Relaxed structures from a DFT study of interstitial F at the coincidence interface of RuAl(110) with Ta-terminated WC-type TaN(0001)

They can include metastable forms and reference structures, such as a clean host or a free molecule. Learned potentials proposed many of the starting structures, and made any amorphous part.

A slab (Al72FN60Ru72Ta80), relaxed in r2SCAN with the first 64 atoms held:
285
Lattice="5.9655 8.4365 0 -11.931 8.4365 0 0 0 34.61" pbc="T T F"
N -7.121 5.087 13.635
N -4.138 9.305 13.635
N 0.288 2.91 13.717
N -2.124 4.574 13.695
N 0.577 5.854 13.723
N -4.454 6.329 13.667
N -9.497 6.762 13.686
N 3.271 7.128 13.717
N -1.829 7.568 13.686
N -6.803 8.029 13.68
N 0.858 8.792 13.695
N -9.223 9.69 13.701
N 3.56 10.072 13.723
N -1.472 10.547 13.667
N -6.514 10.981 13.686
N 1.154 11.786 13.686
N -3.82 12.247 13.68
N -8.938 12.615 13.714
N -6.24 13.908 13.701
N -5.955 16.833 13.714
Ta -5.48 4.962 15.148
Ta -7.744 6.663 15.117
Ta -5.074 7.925 15.134
Ta -2.498 9.18 15.148
Ta -4.761 10.881 15.117
Ta -2.091 12.143 15.134
Ta -0.699 1.495 15.214
Ta -3.192 3.158 15.166
Ta -0.463 4.375 15.161
Ta 2.284 5.713 15.214
Ta -2.798 6.119 15.161
Ta -0.21 7.376 15.166
Ta -10.173 8.265 15.16
Ta 2.52 8.593 15.161
Ta -7.499 9.578 15.185
Ta 0.185 10.337 15.161
Ta -9.926 11.238 15.174
Ta -7.19 12.484 15.16
Ta -4.517 13.796 15.185
Ta -6.944 15.456 15.174
Ru -2.602 7.623 17.318
Ru 0.381 11.841 17.318
Ru 0.407 3.446 17.375
Ru -8.766 7.546 17.354
Ru -5.931 7.513 17.41
Ru 3.39 7.664 17.375
Ru -2.948 11.731 17.41
Ru -5.783 11.764 17.354
Ru -8.652 11.877 17.371
Ru -5.669 16.095 17.371
Ru -2.416 3.528 17.461
Ru 0.566 7.746 17.461
Al -7.264 5.331 17.554
Al -4.137 5.532 17.618
Al -1.043 5.674 17.604
Al -4.282 9.549 17.554
Al -10.13 9.738 17.606
Al -1.155 9.75 17.618
Al 1.939 9.892 17.604
Al -7.148 13.956 17.606
Al -1.139 1.342 17.839
Al 1.844 5.56 17.839
Al -7.227 9.692 17.823
Al -4.244 13.91 17.823
Ta -0.691 1.522 6.522
Ta -3.074 3.207 6.514
Ta -0.391 4.473 6.52
Ta -5.459 4.899 6.502
Ta 2.291 5.741 6.522
Ta -2.775 6.161 6.508
Ta -7.848 6.593 6.503
Ta -0.091 7.425 6.514
Ta -5.162 7.855 6.5
Ta -10.237 8.278 6.515
Ta 2.591 8.691 6.52
Ta -2.476 9.117 6.502
Ta -7.552 9.546 6.509
Ta 0.208 10.379 6.508
Ta -4.865 10.811 6.503
Ta -9.939 11.228 6.521
Ta -2.179 12.074 6.5
Ta -7.254 12.497 6.515
Ta -4.569 13.764 6.509
Ta -6.956 15.446 6.521
N 0.303 2.928 7.991
N -2.081 4.613 7.983
N 0.602 5.879 7.989
N -4.464 6.308 7.97
N 3.286 7.146 7.991
N -1.781 7.569 7.976
N -6.851 8.002 7.971
N 0.902 8.832 7.983
N -4.166 9.265 7.968
N -9.24 9.685 7.984
N 3.585 10.097 7.989
N -1.481 10.527 7.97
N -6.555 10.953 7.977
N 1.202 11.788 7.976
N -3.868 12.22 7.971
N -8.943 12.634 7.99
N -1.183 13.483 7.968
N -6.258 13.903 7.984
N -3.572 15.171 7.977
N -5.961 16.852 7.99
Ta -0.691 1.524 9.401
Ta -3.075 3.209 9.39
Ta -0.392 4.474 9.397
Ta -5.456 4.905 9.374
Ta 2.292 5.742 9.401
Ta -2.774 6.166 9.381
Ta -7.841 6.6 9.374
Ta -0.092 7.428 9.39
Ta -5.157 7.863 9.372
Ta -10.232 8.282 9.391
Ta 2.591 8.692 9.397
Ta -2.473 9.124 9.374
Ta -7.545 9.551 9.384
Ta 0.209 10.384 9.381
Ta -4.859 10.818 9.374
Ta -9.936 11.23 9.397
Ta -2.174 12.081 9.372
Ta -7.249 12.5 9.391
Ta -4.562 13.769 9.384
Ta -6.953 15.448 9.397
N 0.299 2.922 10.847
N -2.086 4.609 10.835
N -7.142 5.055 10.812
N 0.6 5.873 10.844
N -4.462 6.313 10.817
N 3.282 7.14 10.847
N -1.784 7.57 10.825
N -6.844 8.014 10.819
N 0.896 8.828 10.835
N -4.16 9.273 10.812
N -9.232 9.688 10.838
N 3.583 10.091 10.844
N -1.479 10.532 10.817
N -6.551 10.957 10.828
N 1.199 11.788 10.825
N -3.861 12.232 10.819
N -8.943 12.635 10.845
N -6.249 13.906 10.838
N -3.568 15.175 10.828
N -5.96 16.853 10.845
Ta -7.831 6.614 12.25
Ta -4.848 10.832 12.25
Ta -0.7 1.511 12.303
Ta -3.09 3.194 12.278
Ta -0.406 4.463 12.286
Ta -5.453 4.913 12.256
Ta 2.282 5.729 12.303
Ta -2.781 6.158 12.267
Ta -0.107 7.413 12.278
Ta -5.145 7.876 12.25
Ta -10.227 8.287 12.277
Ta 2.577 8.681 12.286
Ta -2.47 9.131 12.256
Ta -7.533 9.563 12.28
Ta 0.201 10.377 12.267
Ta -9.938 11.224 12.286
Ta -2.162 12.094 12.25
Ta -7.244 12.506 12.277
Ta -4.55 13.781 12.28
Ta -6.955 15.442 12.286
Al -4.137 3.451 19.609
Ru -5.681 5.506 19.606
Ru -2.642 5.545 19.635
Al -4.176 7.595 19.599
Al -1.155 7.669 19.609
Ru -2.698 9.725 19.607
Ru 0.34 9.764 19.635
Al -1.193 11.813 19.601
Ru 0.362 1.301 19.728
Al -1.113 3.431 19.718
Al 1.816 3.441 19.683
Ru 3.344 5.517 19.728
Ru 0.318 5.556 19.701
Al -10.144 7.586 19.67
Al -7.215 7.597 19.697
Al 1.87 7.649 19.715
Al 4.8 7.659 19.68
Ru -8.698 9.728 19.715
Ru -5.662 9.684 19.665
Ru 3.301 9.775 19.702
Al -7.162 11.804 19.671
Al -4.232 11.816 19.698
Ru -5.715 13.945 19.715
Ru -2.679 13.902 19.665
Al -4.164 5.523 21.739
Ru -2.667 7.633 21.74
Al -1.181 9.741 21.743
Ru 0.317 11.853 21.74
Al -1.165 1.313 21.812
Ru -2.674 3.42 21.773
Ru 0.325 3.424 21.811
Al -7.144 5.504 21.778
Al -1.188 5.528 21.795
Al 1.818 5.53 21.812
Ru -8.652 7.607 21.79
Ru -5.655 7.613 21.76
Ru 0.309 7.637 21.77
Ru 3.309 7.642 21.803
Al -7.153 9.716 21.791
Al -4.16 9.722 21.778
Al 1.794 9.746 21.795
Ru -8.634 11.838 21.798
Ru -5.67 11.824 21.791
Ru -2.673 11.831 21.762
Al -4.171 13.934 21.794
Ru -5.651 16.057 21.794
Al -10.13 9.734 21.85
Al -7.146 13.952 21.85
Ru 0.31 1.312 23.925
Al -4.159 3.409 23.881
Al -1.188 3.415 23.903
Al 1.815 3.408 23.921
Ru -5.644 5.515 23.885
Ru -2.684 5.523 23.888
Ru 0.311 5.514 23.902
Ru 3.295 5.523 23.925
Al -10.137 7.623 23.905
Al -7.141 7.613 23.88
Al -4.161 7.631 23.862
Al -1.179 7.627 23.871
Al 1.792 7.632 23.887
Al 4.802 7.628 23.904
Ru -8.626 9.725 23.919
Ru -5.659 9.728 23.899
Ru -2.663 9.735 23.887
Ru 0.302 9.742 23.892
Ru 3.291 9.74 23.903
Al -7.157 11.84 23.914
Al -4.163 11.832 23.884
Al -1.174 11.849 23.866
Ru -5.647 13.943 23.924
Ru -2.675 13.944 23.901
Al -1.194 1.3 25.993
Ru -2.669 3.416 26.004
Ru 0.308 3.411 26.047
Al -7.136 5.511 25.995
Al -4.161 5.518 26
Al -1.189 5.528 25.979
Al 1.8 5.522 25.994
Ru -8.63 7.612 25.987
Ru -5.651 7.622 25.979
Ru -2.676 7.634 25.969
Ru 0.309 7.633 25.99
Ru 3.292 7.628 25.982
Al -10.114 9.729 26.001
Al -7.146 9.732 26.018
Al -4.167 9.737 25.996
Al -1.177 9.739 26.002
Al 1.804 9.741 26.003
Ru -8.641 11.844 26.025
Ru -5.657 11.839 25.997
Ru -2.668 11.841 25.976
Ru 0.317 11.844 25.978
Al -7.143 13.949 26.025
Al -4.164 13.947 26.021
Ru -5.654 16.064 26.014
Ru 0.305 1.176 28.049
Ru 0.306 5.626 28.048
Al -4.156 3.414 28.09
Al -1.153 3.409 28.139
Al 1.763 3.389 28.148
Ru -5.65 5.515 28.091
Ru -2.649 5.515 28.083
Ru 3.255 5.486 28.096
Al -10.097 7.577 28.085
Al -7.14 7.626 28.072
Al -4.159 7.623 28.065
Al 4.747 7.576 28.081
Al -1.204 7.667 28.062
Al 1.825 7.662 28.066
Ru -8.658 9.732 28.105
Ru -5.649 9.73 28.099
Ru 0.319 9.743 28.098
Ru -2.682 9.75 28.088
Ru 3.321 9.756 28.092
Al -7.15 11.833 28.108
Al -4.164 11.848 28.074
Al -1.168 11.837 28.066
Ru -5.658 13.942 28.117
Ru -2.648 13.931 28.096
F 0.305 3.441 29.453

A slab (Al72FN60Ru72Ta80), relaxed in r2SCAN with the first 64 atoms held:
285
Lattice="5.9655 8.4365 0 -11.931 8.4365 0 0 0 34.61" pbc="T T F"
N -7.121 5.087 13.635
N -4.138 9.305 13.635
N 0.288 2.91 13.717
N -2.124 4.574 13.695
N 0.577 5.854 13.723
N -4.454 6.329 13.667
N -9.497 6.762 13.686
N 3.271 7.128 13.717
N -1.829 7.568 13.686
N -6.803 8.029 13.68
N 0.858 8.792 13.695
N -9.223 9.69 13.701
N 3.56 10.072 13.723
N -1.472 10.547 13.667
N -6.514 10.981 13.686
N 1.154 11.786 13.686
N -3.82 12.247 13.68
N -8.938 12.615 13.714
N -6.24 13.908 13.701
N -5.955 16.833 13.714
Ta -5.48 4.962 15.148
Ta -7.744 6.663 15.117
Ta -5.074 7.925 15.134
Ta -2.498 9.18 15.148
Ta -4.761 10.881 15.117
Ta -2.091 12.143 15.134
Ta -0.699 1.495 15.214
Ta -3.192 3.158 15.166
Ta -0.463 4.375 15.161
Ta 2.284 5.713 15.214
Ta -2.798 6.119 15.161
Ta -0.21 7.376 15.166
Ta -10.173 8.265 15.16
Ta 2.52 8.593 15.161
Ta -7.499 9.578 15.185
Ta 0.185 10.337 15.161
Ta -9.926 11.238 15.174
Ta -7.19 12.484 15.16
Ta -4.517 13.796 15.185
Ta -6.944 15.456 15.174
Ru -2.602 7.623 17.318
Ru 0.381 11.841 17.318
Ru 0.407 3.446 17.375
Ru -8.766 7.546 17.354
Ru -5.931 7.513 17.41
Ru 3.39 7.664 17.375
Ru -2.948 11.731 17.41
Ru -5.783 11.764 17.354
Ru -8.652 11.877 17.371
Ru -5.669 16.095 17.371
Ru -2.416 3.528 17.461
Ru 0.566 7.746 17.461
Al -7.264 5.331 17.554
Al -4.137 5.532 17.618
Al -1.043 5.674 17.604
Al -4.282 9.549 17.554
Al -10.13 9.738 17.606
Al -1.155 9.75 17.618
Al 1.939 9.892 17.604
Al -7.148 13.956 17.606
Al -1.139 1.342 17.839
Al 1.844 5.56 17.839
Al -7.227 9.692 17.823
Al -4.244 13.91 17.823
Ta -0.691 1.522 6.522
Ta -3.074 3.207 6.514
Ta -0.391 4.473 6.52
Ta -5.459 4.899 6.502
Ta 2.292 5.741 6.522
Ta -2.775 6.161 6.508
Ta -7.848 6.593 6.503
Ta -0.091 7.425 6.514
Ta -5.162 7.855 6.5
Ta -10.237 8.279 6.515
Ta 2.591 8.691 6.52
Ta -2.476 9.117 6.502
Ta -7.552 9.546 6.509
Ta 0.208 10.379 6.508
Ta -4.865 10.811 6.503
Ta -9.939 11.228 6.521
Ta -2.179 12.074 6.5
Ta -7.254 12.497 6.515
Ta -4.569 13.764 6.509
Ta -6.956 15.446 6.521
N 0.303 2.928 7.991
N -2.081 4.614 7.983
N 0.602 5.879 7.989
N -4.464 6.308 7.97
N 3.286 7.146 7.991
N -1.781 7.57 7.976
N -6.851 8.002 7.971
N 0.902 8.832 7.983
N -4.166 9.265 7.968
N -9.24 9.685 7.984
N 3.585 10.097 7.989
N -1.481 10.527 7.97
N -6.555 10.953 7.977
N 1.202 11.788 7.976
N -3.868 12.22 7.971
N -8.943 12.634 7.99
N -1.183 13.483 7.968
N -6.258 13.903 7.984
N -3.572 15.171 7.977
N -5.961 16.852 7.99
Ta -0.691 1.524 9.401
Ta -3.075 3.209 9.39
Ta -0.392 4.474 9.397
Ta -5.456 4.905 9.374
Ta 2.292 5.742 9.401
Ta -2.774 6.166 9.381
Ta -7.841 6.6 9.374
Ta -0.092 7.428 9.39
Ta -5.157 7.863 9.372
Ta -10.232 8.282 9.391
Ta 2.591 8.692 9.397
Ta -2.473 9.124 9.374
Ta -7.545 9.551 9.384
Ta 0.209 10.384 9.381
Ta -4.859 10.818 9.374
Ta -9.936 11.23 9.397
Ta -2.174 12.081 9.372
Ta -7.249 12.5 9.391
Ta -4.562 13.769 9.384
Ta -6.953 15.448 9.397
N 0.299 2.922 10.847
N -2.086 4.61 10.835
N -7.142 5.055 10.812
N 0.6 5.873 10.844
N -4.462 6.313 10.817
N 3.282 7.14 10.847
N -1.784 7.57 10.825
N -6.844 8.014 10.819
N 0.896 8.828 10.835
N -4.16 9.273 10.812
N -9.232 9.688 10.838
N 3.583 10.091 10.844
N -1.479 10.532 10.817
N -6.551 10.957 10.828
N 1.199 11.788 10.825
N -3.861 12.232 10.819
N -8.943 12.635 10.845
N -6.249 13.906 10.838
N -3.568 15.175 10.828
N -5.96 16.853 10.845
Ta -7.831 6.614 12.25
Ta -4.848 10.832 12.25
Ta -0.7 1.511 12.303
Ta -3.09 3.194 12.278
Ta -0.406 4.463 12.286
Ta -5.453 4.913 12.256
Ta 2.282 5.729 12.303
Ta -2.781 6.158 12.267
Ta -0.107 7.413 12.278
Ta -5.145 7.876 12.25
Ta -10.227 8.287 12.277
Ta 2.577 8.681 12.286
Ta -2.47 9.131 12.256
Ta -7.533 9.563 12.28
Ta 0.201 10.377 12.267
Ta -9.938 11.224 12.286
Ta -2.162 12.094 12.25
Ta -7.244 12.506 12.277
Ta -4.55 13.781 12.28
Ta -6.955 15.442 12.286
Al -4.138 3.452 19.608
Ru -5.682 5.508 19.606
Ru -2.642 5.546 19.634
Al -4.178 7.596 19.601
Al -1.155 7.67 19.608
Ru -2.699 9.725 19.607
Ru 0.341 9.765 19.636
Al -1.194 11.814 19.599
Ru 0.362 1.3 19.729
Al -1.112 3.433 19.713
Al 1.818 3.442 19.679
Ru 3.345 5.52 19.729
Ru 0.319 5.559 19.701
Al -10.143 7.586 19.674
Al -7.215 7.599 19.701
Al 1.872 7.651 19.714
Al 4.802 7.66 19.682
Ru -8.698 9.728 19.715
Ru -5.662 9.685 19.666
Ru 3.302 9.777 19.703
Al -7.161 11.805 19.671
Al -4.231 11.816 19.697
Ru -5.714 13.947 19.715
Ru -2.679 13.904 19.665
Al -4.165 5.524 21.739
Ru -2.669 7.633 21.737
Al -1.183 9.742 21.743
Ru 0.314 11.851 21.736
Al -1.163 1.316 21.813
Ru -2.671 3.422 21.768
Ru 0.327 3.427 21.8
Al -7.146 5.505 21.776
Al -1.186 5.531 21.795
Al 1.818 5.535 21.81
Ru -8.652 7.61 21.798
Ru -5.659 7.615 21.766
Ru 0.311 7.643 21.767
Ru 3.313 7.647 21.804
Al -7.154 9.72 21.795
Al -4.163 9.723 21.779
Al 1.798 9.75 21.8
Ru -8.636 11.841 21.793
Ru -5.667 11.828 21.79
Ru -2.673 11.832 21.761
Al -4.169 13.937 21.794
Ru -5.651 16.059 21.803
Al -10.13 9.735 21.852
Al -7.145 13.953 21.852
Ru 0.309 1.303 23.927
Al -4.169 3.41 23.863
Al -1.18 3.421 23.886
Al 1.808 3.412 23.9
Ru -5.648 5.521 23.881
Ru -2.682 5.521 23.888
Ru 0.313 5.531 23.903
Ru 3.29 5.53 23.924
Al -10.13 7.626 23.927
Al -7.155 7.618 23.9
Al -4.159 7.63 23.863
Al -1.187 7.629 23.869
Al 1.801 7.641 23.888
Al 4.803 7.63 23.923
Ru -8.63 9.727 23.922
Ru -5.659 9.727 23.904
Ru -2.666 9.736 23.889
Ru 0.3 9.74 23.892
Ru 3.301 9.746 23.908
Al -7.148 11.845 23.899
Al -4.161 11.836 23.881
Al -1.176 11.85 23.86
Ru -2.676 13.949 23.902
Ru -5.643 13.951 23.924
Al -1.171 1.314 26.023
Ru -2.68 3.416 25.979
Ru 0.306 3.425 25.988
Al -7.139 5.52 25.98
Al -4.168 5.52 25.993
Al -1.186 5.525 25.993
Al 1.799 5.533 26.017
Ru -8.649 7.629 26.048
Ru -5.653 7.627 25.981
Ru -2.677 7.627 25.972
Ru 0.309 7.634 25.982
Ru 3.296 7.639 25.995
Al -7.159 9.739 26.022
Al -4.161 9.734 25.998
Al -1.18 9.732 26.007
Al 1.803 9.738 25.996
Al -10.128 9.756 26.014
Ru -5.649 11.836 25.988
Ru -2.664 11.836 25.974
Ru 0.314 11.843 25.965
Ru -8.637 11.855 25.989
Al -4.157 13.941 26.02
Al -7.142 13.964 26.003
Ru -5.635 16.075 26.056
Ru 0.343 1.381 28.112
Al -4.166 3.41 28.063
Al -1.182 3.416 28.066
Al 1.799 3.499 28.055
Ru -5.663 5.507 28.082
Ru -2.676 5.522 28.086
Ru 0.286 5.549 28.098
Ru 3.323 5.534 28.102
Al -7.136 7.626 28.074
Al -4.168 7.621 28.072
Al -1.195 7.642 28.069
Al 1.815 7.619 28.085
Al 4.789 7.642 28.083
Ru -5.652 9.723 28.089
Ru -2.682 9.731 28.094
Ru 0.336 9.718 28.096
Ru 3.292 9.742 28.091
Ru -8.696 9.79 28.113
Al -7.181 11.793 28.071
Al -4.16 11.826 28.08
Al -1.141 11.785 28.064
Ru -5.706 13.874 28.1
Ru -2.608 13.868 28.087
Al -10.127 7.414 28.158
F -10.094 8.488 29.56
